Relaxed surfaces of RbBa2Bi2O7 (I4/mmm)

Miller indices refer to the conventional cell with roughly a = 4.3 Å, c = 21.9 Å. A slab's termination, or an adsorbate's site, needn't be the most stable one. Unless it was free, the lattice is the bulk crystal's, which may come from another functional.

A (001) slab (2 Ba, 2 Bi, 7 O and 1 Rb atoms), relaxed in r2SCAN with the first 2 atoms held:
12
Lattice="4.3259 0 0 0 4.3259 0 0 0 24.7205" pbc="T T F"
Ba 0 0 12.018
O 2.163 2.163 12.234
Rb 0 0 7.977
O 2.163 2.163 8.136
Bi 2.163 2.163 10.122
O 2.163 0 10.325
O 0 2.163 10.325
O 0 0 14.642
Ba 2.163 2.163 14.872
Bi 0 0 16.728
O 2.163 0 16.659
O 0 2.163 16.659

A (001) slab (2 Ba, 2 Bi, 7 O and 1 Rb atoms), relaxed in r2SCAN:
12
Lattice="4.3259 0 0 0 4.3259 0 0 0 24.4686" pbc="T T F"
O 0 0 7.977
Ba 2.163 2.163 8.196
O 2.163 0 9.945
O 0 2.163 9.945
Bi 0 0 10.084
O 0 0 12.234
Rb 2.163 2.163 12.234
Bi 0 0 14.385
O 2.163 0 14.524
O 0 2.163 14.524
Ba 2.163 2.163 16.272
O 0 0 16.491

A (101) slab (12 Ba, 12 Bi, 42 O and 6 Rb atoms), relaxed in r2SCAN:
72
Lattice="8.6519 0 0 -2.163 11.1732 0 0 0 28.6323" pbc="T T F"
Rb -0.008 10.813 8.129
O 0.059 2.056 8.531
O 4.27 2.057 8.53
Ba 6.493 3.468 8.844
Ba 2.162 3.551 8.941
O 0.003 8.181 9.505
O 2.144 5.945 9.726
O 6.506 5.901 9.691
Bi 6.476 8.039 9.719
Bi 2.176 8.073 9.745
O 4.323 8.062 9.698
O 2.094 10.414 10.023
O 6.558 10.416 10.029
Bi -0.013 1.245 10.446
Bi 4.34 1.248 10.444
O 2.164 1.396 10.578
O 6.489 1.459 10.608
O 0.013 3.281 11.112
O 4.314 3.28 11.113
Ba -0.006 5.87 11.451
Ba 4.332 5.863 11.467
O 2.129 7.821 11.848
O 6.521 7.793 11.832
Rb -0.006 9.929 12.146
Rb 4.333 9.932 12.099
O -0.005 0.9 12.648
O 4.332 0.895 12.644
Ba 2.164 2.711 12.978
Ba 6.488 2.728 12.992
O 2.168 5.358 13.521
O 6.484 5.357 13.523
O -0.002 7.286 13.904
O 4.328 7.302 13.89
Bi 2.159 7.432 13.936
Bi 6.492 7.431 13.934
O 2.163 9.498 14.316
O 6.489 9.498 14.316
Bi -0.003 0.393 14.699
Bi 4.33 0.391 14.696
O 2.161 0.522 14.742
O 6.491 0.538 14.728
O 0.005 2.466 15.109
O 4.321 2.466 15.111
Ba 0.001 5.095 15.64
Ba 4.325 5.113 15.654
O 2.157 6.928 15.988
O 6.494 6.923 15.984
Rb -0.007 9.065 16.534
Rb 4.332 9.067 16.486
O 4.36 0.003 16.784
O 8.62 0.031 16.801
Ba 2.157 1.961 17.165
Ba 6.495 1.953 17.182
O 2.175 4.543 17.519
O 6.476 4.543 17.52
O -0.001 6.365 18.024
O 4.325 6.427 18.054
Bi 2.149 6.575 18.188
Bi 6.502 6.578 18.187
O 2.232 8.583 18.609
O 6.42 8.58 18.604
O -0.017 1.923 18.942
O 4.345 1.879 18.906
O 0.003 10.934 18.934
Bi 2.15 10.923 18.888
Bi 6.502 10.957 18.913
O 4.322 10.815 19.127
Ba 4.327 4.272 19.691
Ba -0.004 4.355 19.788
O 2.219 5.767 20.103
O 6.43 5.767 20.101
Rb 4.334 8.183 20.503
